Relaxed structures from a DFT study of these cases:
- Ru in place of one Si atom in the top plane of the Si-terminated hexagonal MoSi2(10-11) surface
- Ru in place of one Si atom 0.6 Å below the Si-terminated hexagonal MoSi2(10-11) surface
- Ru in place of one Si atom 2.7 Å below the Si-terminated hexagonal MoSi2(10-11) surface
- Ru in place of one Si atom 4.5 Å below the Si-terminated hexagonal MoSi2(10-11) surface

They can include metastable forms, forms that only their symmetry keeps from distorting, and reference structures, such as a clean host or a free molecule. Many lattices were held, and may come from another functional. Learned potentials proposed many of the starting structures, and made any amorphous part.

A slab (18 Mo, 1 Ru and 39 Si atoms), relaxed in rev-vdW-DF2 with the first 18 atoms held:
58
Lattice="8.0505 0 0 -2.6412 8.8361 0 0 0 23.8" pbc="T T F"
Si 4.406 2.539 5.5
Si 6.859 3.272 5.518
Si 3.085 6.957 5.5
Si 5.538 7.69 5.518
Si 1.932 0.578 6.096
Si 0.611 4.996 6.096
Mo 4.406 0.114 6.648
Si 6.879 0.835 6.639
Mo 3.085 4.532 6.648
Si 5.559 5.253 6.639
Mo 0.622 2.592 7.217
Mo -0.699 7.01 7.217
Si 3.085 2.107 7.795
Mo 5.548 2.862 7.786
Si 1.764 6.525 7.795
Mo 4.228 7.28 7.786
Si 0.632 0.189 8.338
Si -0.689 4.607 8.338
Si 5.498 0.481 8.89
Si 1.747 4.175 8.875
Si 4.177 4.898 8.896
Si 0.428 8.592 8.871
Si 7.312 2.183 9.502
Si 5.988 6.602 9.5
Si 4.199 2.445 10.047
Mo 1.734 1.719 10.072
Mo 0.405 6.135 10.07
Si 2.881 6.861 10.053
Mo 5.982 4.205 10.614
Mo 4.655 8.623 10.603
Mo 4.18 0.037 11.184
Si 0.407 3.701 11.222
Mo 2.86 4.471 11.197
Si -0.921 8.13 11.204
Si 5.947 1.762 11.731
Si 4.643 6.191 11.744
Si 0.321 1.331 12.332
Si -0.977 5.785 12.308
Si 2.785 2.117 12.386
Si 1.52 6.505 12.397
Si 4.589 3.812 13.049
Si 3.288 8.26 13.049
Mo 7.047 3.311 13.346
Mo -2.308 7.738 13.353
Si 0.136 8.476 13.513
Si 1.486 4.083 13.597
Mo 4.563 1.367 14.033
Mo 3.366 5.8 14.121
Mo 1.385 1.696 14.542
Mo 0.099 6.046 14.523
Si 5.812 5.325 14.767
Si 7.048 1 14.933
Si 1.874 7.783 15.17
Si 3.208 3.371 15.255
Si 4.517 7.53 15.725
Si -1.181 8.051 15.713
Si 5.695 2.897 15.806
Ru -0.143 3.56 15.765

A slab (18 Mo, 1 Ru and 39 Si atoms), relaxed in rev-vdW-DF2 with the first 18 atoms held:
58
Lattice="8.0505 0 0 -2.6412 8.8361 0 0 0 23.8" pbc="T T F"
Si 4.406 2.539 5.5
Si 6.859 3.272 5.518
Si 3.085 6.957 5.5
Si 5.538 7.69 5.518
Si 1.932 0.578 6.096
Si 0.611 4.996 6.096
Mo 4.406 0.114 6.648
Si 6.879 0.835 6.639
Mo 3.085 4.532 6.648
Si 5.559 5.253 6.639
Mo 0.622 2.592 7.217
Mo -0.699 7.01 7.217
Si 3.085 2.107 7.795
Mo 5.548 2.862 7.786
Si 1.764 6.525 7.795
Mo 4.228 7.28 7.786
Si 0.632 0.189 8.338
Si -0.689 4.607 8.338
Si 5.499 0.478 8.89
Si 1.754 4.175 8.876
Si 4.187 4.895 8.892
Si 0.43 8.593 8.87
Si 7.305 2.173 9.496
Si 5.989 6.601 9.5
Si 2.889 6.863 10.045
Mo 1.735 1.723 10.076
Si 4.215 2.447 10.05
Mo 0.41 6.137 10.066
Mo 5.989 4.208 10.621
Mo 4.666 8.628 10.611
Mo 4.201 0.045 11.177
Si 0.376 3.704 11.186
Mo 2.872 4.465 11.216
Si -0.915 8.13 11.198
Si 4.652 6.188 11.745
Si 5.963 1.799 11.773
Si 0.334 1.344 12.336
Si -0.954 5.774 12.314
Si 2.82 2.093 12.379
Si 1.51 6.543 12.368
Si 3.301 8.233 13.032
Si 4.605 3.794 13.122
Mo -0.953 3.349 13.433
Si 1.506 4.071 13.37
Mo -2.304 7.733 13.37
Si 0.163 8.484 13.49
Mo 4.586 1.348 14.016
Mo 3.264 5.835 14.114
Mo 1.457 1.68 14.539
Mo 0.141 6.119 14.527
Si 5.72 5.393 14.667
Si 7.072 1.017 14.805
Si 1.886 7.837 15.188
Si 3.563 3.09 15.491
Ru 1.353 3.94 15.649
Si 4.532 7.551 15.715
Si -1.158 8.124 15.705
Si -0.969 4.099 16.079

A slab (18 Mo, 1 Ru and 39 Si atoms), relaxed in rev-vdW-DF2 with the first 18 atoms held:
58
Lattice="8.0505 0 0 -2.6412 8.8361 0 0 0 23.8" pbc="T T F"
Si 4.406 2.539 5.5
Si 6.859 3.272 5.518
Si 3.085 6.957 5.5
Si 5.538 7.69 5.518
Si 1.932 0.578 6.096
Si 0.611 4.996 6.096
Mo 4.406 0.114 6.648
Si 6.879 0.835 6.639
Mo 3.085 4.532 6.648
Si 5.559 5.253 6.639
Mo 0.622 2.592 7.217
Mo -0.699 7.01 7.217
Si 3.085 2.107 7.795
Mo 5.548 2.862 7.786
Si 1.764 6.525 7.795
Mo 4.228 7.28 7.786
Si 0.632 0.189 8.338
Si -0.689 4.607 8.338
Si 5.499 0.483 8.894
Si 1.747 4.169 8.879
Si 4.18 4.897 8.897
Si 0.429 8.595 8.869
Si 7.312 2.189 9.506
Si 5.993 6.6 9.496
Si 4.206 2.446 10.049
Si 2.885 6.859 10.047
Mo 1.727 1.718 10.07
Mo 0.416 6.133 10.077
Mo 5.989 4.214 10.598
Mo 4.656 8.625 10.608
Mo 4.186 0.043 11.18
Si 0.402 3.716 11.24
Mo 2.87 4.457 11.208
Si -0.917 8.124 11.203
Si 5.951 1.792 11.736
Si 4.653 6.186 11.742
Si 0.336 1.347 12.325
Si -0.979 5.761 12.33
Si 2.801 2.099 12.376
Si 1.479 6.503 12.396
Si 3.278 8.251 13.008
Si 4.548 3.791 13.122
Mo 7.051 3.317 13.383
Mo -2.311 7.755 13.351
Si 0.145 8.461 13.509
Si 1.517 4.051 13.62
Mo 4.569 1.356 14.047
Mo 3.321 5.837 14.026
Mo 1.449 1.674 14.554
Mo 0.089 6.061 14.555
Si 7.07 0.979 14.762
Si 5.737 5.326 14.808
Si 1.902 7.786 15.162
Ru 3.305 3.448 15.363
Si 4.503 7.506 15.689
Si -1.184 8.057 15.724
Si 5.67 3.006 15.769
Si 0.136 3.606 15.773

A slab (18 Mo, 1 Ru and 39 Si atoms), relaxed in rev-vdW-DF2 with the first 18 atoms held:
58
Lattice="8.0505 0 0 -2.6412 8.8361 0 0 0 23.8" pbc="T T F"
Si 4.406 2.539 5.5
Si 6.859 3.272 5.518
Si 3.085 6.957 5.5
Si 5.538 7.69 5.518
Si 1.932 0.578 6.096
Si 0.611 4.996 6.096
Mo 4.406 0.114 6.648
Si 6.879 0.835 6.639
Mo 3.085 4.532 6.648
Si 5.559 5.253 6.639
Mo 0.622 2.592 7.217
Mo -0.699 7.01 7.217
Si 3.085 2.107 7.795
Mo 5.548 2.862 7.786
Si 1.764 6.525 7.795
Mo 4.228 7.28 7.786
Si 0.632 0.189 8.338
Si -0.689 4.607 8.338
Si 5.494 0.476 8.89
Si 1.746 4.172 8.867
Si 4.174 4.897 8.897
Si 0.425 8.595 8.861
Si 7.29 2.179 9.525
Si 5.977 6.587 9.513
Mo 1.717 1.718 10.055
Si 4.208 2.436 10.058
Mo 0.413 6.134 10.075
Si 2.878 6.856 10.053
Mo 5.97 4.206 10.613
Mo 4.65 8.611 10.639
Mo 4.13 0.064 11.161
Si 0.391 3.709 11.206
Mo 2.857 4.453 11.176
Si -0.913 8.112 11.197
Si 5.949 1.708 11.791
Si 4.573 6.247 11.791
Si 0.331 1.335 12.335
Si -0.943 5.766 12.311
Si 2.786 2.122 12.374
Si 1.561 6.597 12.419
Si 4.597 3.829 13.017
Ru 3.393 8.327 13.21
Mo -0.994 3.323 13.376
Mo -2.195 7.704 13.388
Si 1.454 4.074 13.499
Si 0.195 8.505 13.474
Mo 4.539 1.447 14.133
Mo 3.28 5.749 14.067
Mo 1.436 1.672 14.529
Mo 0.084 6.068 14.564
Si 5.763 5.322 14.802
Si 7.079 1.065 14.854
Si 3.195 3.431 15.159
Si 1.842 7.812 15.168
Si 4.377 7.566 15.582
Si 0.154 3.626 15.745
Si -1.164 8.106 15.702
Si 5.836 3.066 15.768

A slab (18 Mo, 1 Ru and 39 Si atoms), relaxed in rev-vdW-DF2 with the first 18 atoms held:
58
Lattice="8.0505 0 0 -2.6412 8.8361 0 0 0 23.8" pbc="T T F"
Si 4.406 2.539 5.5
Si 6.859 3.272 5.518
Si 3.085 6.957 5.5
Si 5.538 7.69 5.518
Si 1.932 0.578 6.096
Si 0.611 4.996 6.096
Mo 4.406 0.114 6.648
Si 6.879 0.835 6.639
Mo 3.085 4.532 6.648
Si 5.559 5.253 6.639
Mo 0.622 2.592 7.217
Mo -0.699 7.01 7.217
Si 3.085 2.107 7.795
Mo 5.548 2.862 7.786
Si 1.764 6.525 7.795
Mo 4.228 7.28 7.786
Si 0.632 0.189 8.338
Si -0.689 4.607 8.338
Si 0.44 8.596 8.849
Si 5.517 0.483 8.892
Si 1.712 4.162 8.922
Si 4.152 4.909 8.885
Si 7.337 2.202 9.534
Si 5.978 6.598 9.492
Si 4.227 2.417 10.042
Si 2.891 6.863 10.044
Mo 1.788 1.693 10.08
Mo 0.407 6.153 10.061
Mo 5.9 4.209 10.591
Mo 4.654 8.616 10.621
Mo 4.169 0.027 11.181
Ru 0.4 3.685 11.213
Mo 2.922 4.472 11.198
Si -0.92 8.1 11.224
Si 5.962 1.748 11.738
Si 4.666 6.199 11.731
Si 0.336 1.364 12.322
Si -0.937 5.709 12.315
Si 2.784 2.076 12.399
Si 1.493 6.49 12.387
Si 4.563 3.796 13.033
Si 3.271 8.223 13.022
Mo 6.985 3.283 13.391
Mo 5.727 7.713 13.381
Si 1.44 4.032 13.491
Si 0.143 8.451 13.542
Mo 4.607 1.355 14.082
Mo 3.286 5.77 14.057
Mo 1.415 1.601 14.548
Mo 0.109 6.048 14.555
Si 7.07 0.89 14.792
Si 5.762 5.324 14.78
Si 3.193 3.333 15.155
Si 1.912 7.75 15.174
Si 0.118 3.593 15.731
Si 4.497 7.456 15.744
Si 5.795 3.041 15.763
Si -1.191 7.999 15.764
